Relaxed point defects in SrWO4 (I41/a)

Each is one defect in a periodic cell, named by the atoms that it adds and removes. Nearby atoms may have rearranged, and its site needn't be the most stable one. Unless it was free, the lattice is the bulk crystal's, which may come from another functional.

One O vacancy (O39Sr10W10), relaxed in r2SCAN:
59
Lattice="-8.1469 -2.7156 5.966 -8.1469 -2.7156 -5.966 2.7156 -8.1469 -5.966" pbc="T T T"
W -5.468 -9.454 -10.451
O -6.06 -10.897 -9.6
O -8.866 -10.744 -8.458
O -7.403 -8.169 -8.396
Sr -10.843 -12.181 -7.479
W -2.691 -9.493 -7.464
Sr -5.412 -6.779 -7.473
W -8.142 -9.47 -7.434
O -6.841 -10.246 -6.486
O -9.437 -8.732 -6.45
O -3.972 -8.72 -6.486
O -6.857 -4.757 -6.448
O -9.409 -11.449 -5.48
O -6.859 -7.538 -5.479
O -1.42 -7.528 -5.476
O -9.402 -6.003 -5.462
O -3.989 -6.006 -5.465
Sr -10.854 -9.5 -4.476
Sr -5.407 -9.485 -4.488
W -8.132 -6.782 -4.479
W -2.698 -6.767 -4.49
Sr -5.426 -4.078 -4.444
O -12.715 -10.974 -3.52
O -7.352 -10.939 -3.515
O -8.902 -8.062 -3.502
O -3.448 -8.053 -3.503
O -7.359 -5.524 -3.479
O -1.936 -5.492 -3.5
O -3.457 -2.63 -3.5
O -10.057 -10.944 -2.489
O -11.621 -8.044 -2.475
O -6.177 -8.043 -2.505
O -10.097 -5.498 -2.47
O -4.643 -5.505 -2.484
O -6.151 -2.648 -2.463
O -0.721 -2.629 -2.491
Sr -8.137 -9.489 -1.52
W -10.869 -6.767 -1.481
W -5.415 -6.781 -1.5
Sr -8.128 -4.059 -1.508
Sr -2.693 -4.055 -1.494
O -1.306 -0.592 -0.553
O -9.593 -7.54 -0.502
O -4.125 -7.549 -0.528
O -12.159 -6.001 -0.502
O -6.684 -5.999 -0.514
O -4.137 -2.106 -0.499
O -6.668 -8.717 0.393
O -9.575 -4.837 0.485
O -4.135 -4.821 0.501
O -6.696 -3.294 0.507
Sr -8.118 -6.789 1.474
W -10.846 -4.068 1.475
W -5.413 -4.056 1.486
Sr -2.693 -1.342 1.48
O -6.175 -5.335 2.474
O -4.655 -2.776 2.476
O -7.369 -2.75 3.502
W -8.141 -4.045 4.462
